Relaxed surfaces of CLu2 (R-3m)

Miller indices refer to the conventional cell with roughly a = 3.5 Å, c = 17.6 Å. A slab's termination, or an adsorbate's site, needn't be the most stable one. Unless it was free, the lattice is the bulk crystal's, which may come from another functional.

A (0001) slab (3 C and 6 Lu atoms, net moment 1.9 μB), relaxed in r2SCAN+D4:
9
Lattice="3.4862 0 0 -1.7431 3.0191 0 0 0 29.4728" pbc="T T F"
Lu 0 0 7.664
C 0 2.013 8.911
Lu 1.743 1.006 10.262
Lu 0 2.013 13.434
C 1.743 1.006 14.736
Lu 0 0 16.039
Lu 1.743 1.006 19.211
C 0 0 20.562
Lu 0 2.013 21.809

A (10-14) slab (5 C and 10 Lu atoms, net moment 0.5 μB), relaxed in r2SCAN+D4:
15
Lattice="3.4862 0 0 0 7.0724 0 0 0 25.3429" pbc="T T F"
Lu 0 3.712 7.69
Lu 0 6.889 7.846
C 1.743 5.248 7.86
Lu 1.743 5.396 10.183
C 0 7.053 10.185
Lu 1.743 1.643 10.267
Lu 0 0.079 12.585
C 1.743 1.718 12.671
Lu 0 3.358 12.758
Lu 1.743 1.794 15.076
C 0 3.457 15.158
Lu 1.743 5.114 15.16
Lu 0 3.62 17.497
C 1.743 5.261 17.483
Lu 0 6.797 17.653

A (10-11) slab (4 C and 8 Lu atoms, net moment 1.8 μB), relaxed in r2SCAN+D4:
12
Lattice="3.4862 0 0 -1.7431 5.9014 0 0 0 25.7042" pbc="T T F"
Lu 0 4.403 7.725
C 1.743 5.71 8.48
Lu 1.743 1.358 9.098
Lu 1.743 4.906 10.649
C 1.743 0.5 11.365
Lu 0 1.956 12.121
Lu 0 5.49 13.583
C 0 1.045 14.339
Lu 1.743 2.54 15.055
Lu 0 0.187 16.606
C 1.743 1.736 17.224
Lu 0 3.043 17.979

A (1 0 -1 10) slab (7 C and 14 Lu atoms, net moment 0.8 μB), relaxed in r2SCAN+D4:
21
Lattice="3.4862 0 0 0 11.623 0 0 0 25.5495" pbc="T T F"
Lu 0 6.334 7.761
C 1.743 4.899 8.463
Lu 0 3.403 8.958
Lu 1.743 9.038 9.132
C 0 7.562 9.753
Lu 1.743 6.026 10.503
Lu 0 0.116 10.642
C 1.743 10.197 11.199
Lu 0 8.677 11.883
Lu 1.743 2.697 12.148
C 0 1.166 12.775
Lu 1.743 11.259 13.402
Lu 0 5.279 13.666
C 1.743 3.759 14.351
Lu 0 2.217 14.907
Lu 1.743 7.93 15.046
C 0 6.394 15.797
Lu 1.743 4.918 16.417
Lu 0 10.553 16.591
C 1.743 9.057 17.086
Lu 0 7.622 17.789

A (0 1 -1 11) slab (8 C and 16 Lu atoms, net moment 1 μB), relaxed in r2SCAN+D4:
24
Lattice="3.4862 0 0 1.7431 12.5045 0 0 0 28.3082" pbc="T T F"
Lu 3.486 2.255 7.911
Lu 3.486 11.969 9.073
C 1.743 1.777 9.251
Lu 1.743 9.283 10.437
C 1.743 11.677 10.666
Lu 3.486 1.562 10.953
Lu 3.486 6.566 11.79
C 3.486 8.963 12.006
Lu 3.486 11.356 12.315
Lu 1.743 3.877 13.296
C 1.743 6.268 13.353
Lu 1.743 8.674 13.655
Lu 3.486 1.251 14.653
C 3.486 3.658 14.955
Lu 3.486 6.049 15.012
Lu 3.486 11.074 15.993
C 1.743 0.963 16.303
Lu 1.743 3.36 16.518
Lu 1.743 8.363 17.355
C 1.743 10.753 17.642
Lu 3.486 0.643 17.871
C 3.486 8.149 19.057
Lu 3.486 10.461 19.235
Lu 1.743 7.67 20.398

A (10-17) slab (6 C and 12 Lu atoms, net moment 2.6 μB), relaxed in r2SCAN+D4:
18
Lattice="3.4862 0 0 -1.7431 9.1346 0 0 0 25.5757" pbc="T T F"
Lu 0 8.11 7.721
C 1.743 6.549 8.174
Lu 0 5.016 8.416
Lu 0 1.425 9.543
C 0 8.958 9.894
Lu 1.743 7.342 10.366
Lu 1.743 3.766 11.462
C 0 2.139 11.817
Lu 1.743 0.552 12.19
Lu 0 6.075 13.386
C 1.743 4.488 13.759
Lu 0 2.862 14.114
Lu 1.743 8.42 15.21
C 0 6.804 15.682
Lu 1.743 5.202 16.033
Lu 1.743 1.611 17.16
C 0 0.079 17.402
Lu 0 7.652 17.855

A (20-25) slab (8 C and 16 Lu atoms, net moment 2.4 μB), relaxed in r2SCAN+D4:
24
Lattice="3.4862 0 0 -1.7431 12.6719 0 0 0 25.7519" pbc="T T F"
Lu 0 4.172 7.771
C 1.743 5.644 8.196
Lu 0 7.253 8.514
Lu 0 11.019 9.034
C 1.743 12.473 9.502
Lu 1.743 1.455 9.727
Lu 1.743 5.302 10.501
C 0 6.922 10.837
Lu 1.743 8.535 11.233
Lu 1.743 12.232 11.788
C 1.743 1.18 12.152
Lu 0 2.764 12.537
Lu 0 6.57 13.215
C 1.743 8.153 13.6
Lu 0 9.773 13.964
Lu 1.743 0.798 14.519
C 0 2.411 14.915
Lu 1.743 4.031 15.25
Lu 1.743 7.879 16.025
C 0 9.532 16.25
Lu 1.743 10.986 16.718
Lu 0 2.08 17.238
C 1.743 3.689 17.556
Lu 0 5.161 17.981

A (01-18) slab (6 C and 12 Lu atoms, net moment 3 μB), relaxed in r2SCAN+D4:
18
Lattice="3.4862 0 0 0 9.9314 0 0 0 27.3672" pbc="T T F"
Lu 0 2.811 7.856
C 1.743 2.555 9.264
Lu 1.743 0.229 9.398
C 0 0.168 11.022
Lu 0 2.579 10.97
Lu 0 7.689 11.127
Lu 1.743 0.089 12.69
C 1.743 7.59 12.708
Lu 1.743 5.211 12.974
Lu 0 7.592 14.393
Lu 0 2.783 14.677
C 0 5.213 14.66
Lu 1.743 5.114 16.24
C 1.743 2.704 16.345
Lu 1.743 0.293 16.397
Lu 0 2.643 17.969
C 0 0.317 18.103
Lu 1.743 0.061 19.511

A (1 1 -2 12) slab (10 C and 20 Lu atoms, net moment 4 μB), relaxed in r2SCAN+D4:
30
Lattice="6.0383 0 0 2.0128 9.079 0 0 0 27.2868" pbc="T T F"
Lu 6.233 3.064 7.766
Lu 3.044 1.519 8.786
C 2.067 3.476 8.827
Lu 3.886 4.579 9.5
C 5.071 2.461 9.644
Lu 6.077 0.263 9.853
Lu 1.003 3.267 10.805
C 2.017 0.994 10.861
Lu 5.041 7.929 11
Lu 4.033 1.901 11.848
C 7.052 8.783 11.921
Lu 2.032 6.612 12.093
Lu 1.022 0.549 12.977
C 4.028 7.446 13.102
Lu 5.013 5.273 13.19
Lu 6.057 8.286 14.096
C 7.043 6.113 14.185
Lu 1.997 3.931 14.31
Lu 3 6.947 15.194
Lu 5.024 2.579 15.439
C 4.019 4.776 15.365
Lu 6.029 5.63 16.287
C 1.002 3.486 16.425
Lu 2.016 1.213 16.481
Lu 2.98 4.217 17.434
C 3.986 2.019 17.642
Lu 7.184 8.98 17.787
C 0.952 1.004 18.459
Lu 6.013 2.961 18.501
Lu 2.824 1.416 19.521

A (01-15) slab (5 C and 10 Lu atoms, net moment 1.1 μB), relaxed in r2SCAN+D4:
15
Lattice="3.4862 0 0 1.7431 7.6899 0 0 0 27.5973" pbc="T T F"
Lu 3.486 3.439 7.748
C 1.743 3.582 9.175
Lu 1.743 1.383 9.918
Lu 3.486 4.07 10.815
C 3.486 1.748 11.486
Lu 1.743 7.142 12.214
Lu 1.743 2.1 13.142
C 3.486 7.477 13.799
Lu 3.486 5.165 14.456
Lu 3.486 0.122 15.383
C 1.743 5.516 16.111
Lu 1.743 3.194 16.782
Lu 3.486 5.882 17.679
C 3.486 3.683 18.422
Lu 1.743 3.826 19.85

A (31-42) slab (13 C and 26 Lu atoms, net moment 6.4 μB), relaxed in r2SCAN+D4:
39
Lattice="6.1535 0 0 2.2033 11.9329 0 0 0 26.105" pbc="T T F"
Lu 4.482 1.476 7.672
C 6.145 0.145 8.314
Lu 3.357 4.658 8.506
Lu 3.919 10.667 8.456
C 5.078 3.23 8.979
Lu 0.934 1.909 9.344
Lu 2.299 7.806 9.337
C 4.063 6.397 9.807
Lu 6.039 5.072 10.15
Lu 7.403 11.155 10.134
C 3.18 9.658 10.399
Lu 5.065 8.243 10.944
Lu 4.264 2.425 11.005
C 6.169 1.024 11.426
Lu 3.244 5.633 11.833
Lu 4.086 11.535 11.788
C 5.174 4.274 12.272
Lu 2.281 8.892 12.589
Lu 0.908 2.836 12.672
C 4.178 7.494 13.052
Lu 5.245 0.219 13.433
Lu 6.075 6.097 13.516
C 3.183 10.714 13.833
Lu 4.271 3.453 14.317
Lu 5.113 9.356 14.272
C 6.137 2.032 14.679
Lu 1.889 0.63 15.1
Lu 3.292 6.745 15.161
C 5.177 5.33 15.706
Lu 0.953 3.834 15.971
Lu 2.318 9.916 15.955
C 4.294 8.592 16.298
Lu 5.219 1.146 16.761
Lu 6.057 7.183 16.768
C 3.279 11.759 17.126
Lu 4.438 4.321 17.649
Lu 5 10.33 17.599
C 6.162 2.91 17.791
Lu 1.672 1.58 18.433

A (02-27) slab (8 C and 16 Lu atoms, net moment 1.2 μB), relaxed in r2SCAN+D4:
24
Lattice="3.4862 0 0 1.7431 13.5972 0 0 0 27.3482" pbc="T T F"
Lu 3.486 3.404 7.984
Lu 3.486 9.594 8.565
C 1.743 3.822 9.351
C 1.743 10.191 9.88
Lu 1.743 1.836 10.603
Lu 3.486 4.682 10.838
Lu 1.743 8.262 11.196
Lu 3.486 11.131 11.324
C 3.486 2.6 12.032
C 3.486 9.051 12.627
Lu 3.486 0.445 13.246
Lu 1.743 3.292 13.531
Lu 3.486 6.937 13.817
Lu 1.743 9.783 14.102
C 1.743 1.177 14.721
C 1.743 7.628 15.316
Lu 3.486 12.695 16.024
Lu 3.486 1.966 16.153
Lu 1.743 5.547 16.51
Lu 3.486 8.392 16.745
C 3.486 0.037 17.468
C 3.486 6.406 17.997
Lu 1.743 0.634 18.783
Lu 1.743 6.824 19.364

A (13-41) slab (13 C and 26 Lu atoms, net moment 4.8 μB), relaxed in r2SCAN+D4:
39
Lattice="7.8849 0 0 -0.5926 9.2805 0 0 0 26.5167" pbc="T T F"
Lu 3.498 3.196 7.72
C 5.506 2.606 8.497
Lu 1.062 5.535 8.541
Lu 7.692 2.086 8.832
C 3.173 4.906 9.166
Lu 6.623 7.908 9.38
Lu 5.495 4.476 9.753
C 0.855 7.276 9.989
Lu 4.863 1.215 10.124
C 7.191 0.602 10.583
Lu 3.15 6.84 10.56
Lu 2.553 3.625 11.006
Lu 0.917 9.277 11.299
C 4.827 3.094 11.629
Lu 0.226 6.076 11.874
Lu 7.067 2.519 12.181
C 2.48 5.558 12.485
Lu 5.821 8.578 12.587
Lu 4.735 4.981 13.087
C 0.178 8.02 13.258
Lu 4.098 1.779 13.43
Lu 2.42 7.462 13.93
C 6.353 1.201 14.032
Lu 1.766 4.241 14.335
Lu 0.723 0.683 14.643
C 4.006 3.665 14.888
Lu 7.325 6.764 15.218
Lu 6.281 3.135 15.511
C 1.643 6.158 15.933
Lu 5.091 9.2 15.956
Lu 3.97 5.545 16.393
C -0.498 8.765 16.528
Lu 3.338 2.284 16.764
Lu 1.619 8.132 17.137
C 5.661 1.854 17.35
Lu 1.142 4.674 17.685
Lu 7.771 1.225 17.976
C 3.328 4.154 18.02
Lu 5.335 3.564 18.797

A (02-21) slab (11 C and 22 Lu atoms, net moment 3 μB), relaxed in r2SCAN+D4:
33
Lattice="3.4862 0 0 -1.7431 11.6734 0 0 0 32.5091" pbc="T T F"
Lu 0 4.135 7.897
C 1.743 5.249 8.8
Lu 1.743 9.981 9.198
Lu 0 6.698 9.77
C 0 11.064 10.255
Lu 1.743 4.079 10.804
Lu 0 0.759 11.198
C 0 5.376 11.768
Lu 0 9.795 12.18
Lu 1.743 6.607 12.871
C 1.743 11.075 13.224
Lu 0 3.922 13.697
Lu 1.743 0.644 14.302
C 1.743 5.156 14.757
Lu 1.743 9.659 15.165
Lu 0 6.402 15.85
C 0 10.893 16.255
Lu 1.743 3.71 16.659
Lu 0 0.452 17.344
C 0 4.955 17.752
Lu 0 9.468 18.207
Lu 1.743 6.189 18.812
C 1.743 10.71 19.285
Lu 0 3.505 19.638
Lu 1.743 0.317 20.329
C 1.743 4.736 20.741
Lu 1.743 9.353 21.311
Lu 0 6.033 21.705
C 0 10.721 22.254
Lu 1.743 3.414 22.739
Lu 0 0.131 23.311
C 0 4.863 23.709
Lu 1.743 5.977 24.612

A (10-11) slab (17 C and 34 Lu atoms, net moment 1.4 μB), relaxed in r2SCAN+D4:
51
Lattice="3.4862 0 0 -1.7431 17.7043 0 0 0 33.5333" pbc="T T F"
Lu 0 1.406 8.185
C 1.743 2.681 8.891
Lu 1.743 13.345 9.181
Lu 0 4.227 9.595
C 0 14.613 9.888
Lu 1.743 7.59 10.085
Lu 1.743 16.166 10.556
C 0 8.885 10.886
Lu 1.743 1.843 11.086
Lu 1.743 10.399 11.518
C 0 3.319 11.783
Lu 0 13.802 12.089
Lu 1.743 4.788 12.559
C 1.743 15.293 12.784
Lu 0 8.082 13.063
Lu 0 16.734 13.565
C 1.743 9.569 13.776
Lu 0 2.412 14.009
Lu 0 11.005 14.547
C 1.743 3.839 14.783
Lu 1.743 14.346 15.017
Lu 0 5.313 15.541
C 0 15.819 15.769
Lu 1.743 8.639 16
Lu 1.743 17.238 16.547
C 0 10.087 16.767
Lu 1.743 2.936 16.987
Lu 1.743 11.534 17.534
C 0 4.354 17.765
Lu 0 14.86 17.992
Lu 1.743 5.828 18.517
C 1.743 16.335 18.751
Lu 0 9.168 18.986
Lu 1.743 0.057 19.524
C 1.743 10.604 19.757
Lu 0 3.439 19.968
Lu 0 12.091 20.47
C 1.743 4.88 20.749
Lu 1.743 15.385 20.974
Lu 0 6.371 21.445
C 0 16.854 21.75
Lu 1.743 9.775 22.015
Lu 0 0.626 22.447
C 0 11.288 22.647
Lu 1.743 4.007 22.977
Lu 1.743 12.583 23.448
C 0 5.56 23.645
Lu 0 15.947 23.938
Lu 1.743 6.829 24.352
C 1.743 17.492 24.643
Lu 1.743 1.063 25.349

A (1 2 -3 14) slab (13 C and 26 Lu atoms, net moment 6.5 μB), relaxed in r2SCAN+D4:
39
Lattice="7.8849 0 0 0 9.2236 0 0 0 27.6576" pbc="T T F"
Lu 3.667 9.189 7.894
Lu 2.41 3.122 8.526
C 3.89 7.327 9.052
Lu 1.8 6.634 9.335
C 3.109 1.279 9.615
Lu 4.745 5.409 9.853
Lu 0.975 0.628 10.174
C 2.565 4.569 10.305
Lu 3.971 8.606 10.903
Lu 0.238 3.943 10.996
C 1.651 7.891 11.313
Lu 3.236 2.625 11.577
Lu 7.334 7.225 11.858
C 0.935 1.992 12.122
Lu 2.45 5.924 12.468
Lu 6.584 1.334 12.695
C 0.208 5.259 12.967
Lu 1.644 9.214 13.317
Lu 5.806 4.616 13.49
C 7.292 8.565 13.829
Lu 0.894 3.29 14.167
Lu 5.055 7.916 14.34
C 6.492 2.647 14.69
Lu 0.116 6.572 14.963
Lu 4.249 1.982 15.19
C 5.765 5.914 15.535
Lu 7.251 0.681 15.8
Lu 3.464 5.281 16.08
C 5.049 0.015 16.344
Lu 6.462 3.963 16.661
Lu 2.729 8.524 16.755
C 4.135 3.337 17.352
Lu 5.725 7.278 17.484
Lu 1.954 2.497 17.805
C 3.591 6.627 18.043
Lu 4.9 1.272 18.323
C 2.809 0.579 18.605
Lu 4.289 4.784 19.131
Lu 3.033 7.94 19.763

A (1 2 -3 11) slab (12 C and 24 Lu atoms, net moment 2.8 μB), relaxed in r2SCAN+D4:
36
Lattice="7.8849 0 0 3.8534 8.3801 0 0 0 27.5666" pbc="T T F"
Lu 8.634 6.427 8.357
Lu 4.026 1.612 8.661
C 7.278 4.832 9.114
Lu 5.05 5.033 9.479
Lu 7.209 2.689 9.695
C 7.889 8.028 9.702
C 4.903 2.843 10.39
Lu 5.682 8.292 10.449
Lu 7.785 5.816 11.074
Lu 2.572 3.166 11.293
C 5.505 6.161 11.49
Lu 4.811 0.714 11.623
Lu 3.312 6.445 12.255
C 2.533 1.033 12.384
Lu 5.511 3.969 12.568
Lu 8.128 1.37 13.17
C 3.288 4.284 13.284
Lu 6.236 7.298 13.507
Lu 8.942 4.577 14.06
C 4.005 7.59 14.283
Lu 3.196 2.124 14.397
Lu 9.666 7.906 14.999
C 8.791 2.461 15.182
Lu 3.981 5.43 15.312
Lu 6.513 2.78 15.944
C 9.672 5.714 16.076
Lu 0.867 0.329 16.273
Lu 7.392 6.059 16.493
Lu 9.495 3.582 17.118
C 6.421 0.652 17.176
Lu 4.115 0.806 17.871
C 7.288 3.847 17.864
Lu 10.128 6.842 18.087
C 7.899 7.043 18.452
Lu 7.298 1.883 18.906
Lu 6.543 5.448 19.21

A (13-44) slab (13 C and 26 Lu atoms, net moment 4.3 μB), relaxed in r2SCAN+D4:
39
Lattice="7.0724 0 0 -0.1986 10.5237 0 0 0 26.6953" pbc="T T F"
Lu 3.181 2.606 7.752
Lu 1.511 9.996 8.559
C 3.341 4.583 8.701
Lu 3.418 6.792 9.184
C 1.87 1.638 9.291
Lu -0.133 7.106 9.377
Lu 1.712 3.973 10.138
Lu 5.045 4.179 10.112
C 0.013 9.286 10.098
C 5.154 6.525 10.733
Lu 0.107 1.045 10.791
Lu 3.403 1.27 10.975
Lu 5.278 8.753 11.59
C 3.424 3.544 11.761
Lu 1.528 8.853 11.795
Lu 3.496 5.815 12.489
C 1.717 0.608 12.573
Lu 6.808 5.959 12.552
Lu 5.092 3.035 13.336
C 6.874 8.214 13.348
Lu 1.782 2.869 13.359
C 5.157 5.296 14.123
Lu -0.133 10.468 14.144
Lu 3.378 0.089 14.206
C 3.449 2.36 14.934
Lu 5.147 7.575 14.9
Lu 1.397 7.675 15.106
Lu 3.471 4.634 15.72
Lu 6.767 4.859 15.904
C 1.521 9.902 15.962
Lu 1.829 1.725 16.583
Lu 5.162 1.932 16.558
C 6.662 7.142 16.598
Lu 6.808 9.322 17.318
C 5.004 4.266 17.404
Lu 3.257 9.636 17.511
C 3.533 1.321 17.994
Lu 5.164 6.431 18.136
Lu 3.693 3.298 18.943

A (21-31) slab (9 C and 18 Lu atoms, net moment 2.1 μB), relaxed in r2SCAN+D4:
27
Lattice="6.1535 0 0 -2.9626 8.7349 0 0 0 24.9388" pbc="T T F"
Lu 4.548 1.511 7.657
C 0.033 0.129 8.229
Lu -1.22 7.437 8.207
Lu 3.339 4.533 8.749
C 5.097 3.107 9.144
Lu 0.964 1.775 9.419
Lu 2.25 7.764 9.923
C -1.973 6.255 10.031
Lu -0.085 4.814 10.457
Lu 4.266 2.111 11.076
C 0.02 0.715 11.443
Lu -1.075 7.993 11.604
Lu 3.262 5.272 12.118
C -0.988 3.839 12.469
Lu 0.916 2.407 12.82
Lu 2.291 8.421 13.334
C -1.995 6.963 13.496
Lu -0.088 5.567 13.863
Lu 4.263 2.864 14.482
C -0.002 1.424 14.908
Lu -1.034 8.649 15.015
Lu 3.214 5.903 15.52
C -0.919 4.571 15.795
Lu 0.839 3.146 16.19
Lu 5.399 0.241 16.732
C -2.008 7.55 16.71
Lu -0.369 6.167 17.282

A (11-29) slab (8 C and 16 Lu atoms, net moment 3.2 μB), relaxed in r2SCAN+D4:
24
Lattice="6.0383 0 0 -1.0064 7.8205 0 0 0 26.0531" pbc="T T F"
Lu 0.176 3.488 7.722
C 2.047 4.058 8.707
Lu 3.044 2.113 8.964
Lu 3.865 5.255 9.177
C 5.054 3.197 9.677
Lu 0.01 1.035 10.227
Lu 1.001 4.137 10.705
C 2.022 1.914 11.091
Lu 2.035 7.653 11.532
Lu 4.026 2.986 11.933
C 5.029 0.86 12.358
Lu 5.013 6.518 12.791
Lu 1.025 1.791 13.262
C 1.009 7.45 13.695
Lu 2.012 5.323 14.121
Lu 4.004 0.656 14.521
C 4.016 6.395 14.962
Lu 5.037 4.172 15.348
Lu -0.01 7.274 15.826
C 0.984 5.112 16.376
Lu 2.173 3.054 16.876
Lu 2.995 6.197 17.089
C 3.991 4.251 17.346
Lu -0.176 4.821 18.331
